Relaxed crystal structures

LaAsO4 (I41/a), relaxed in PBE:
{"group": "I4_1/a", "origin": 2, "cell": {"a": 5.228, "c": 11.984}, "sites": [["La", "4a", 0, 0.25, 0.125], ["As", "4b", 0, 0.25, 0.625], ["O", "16f", 0.1315, 0.0045, 0.7013]]}
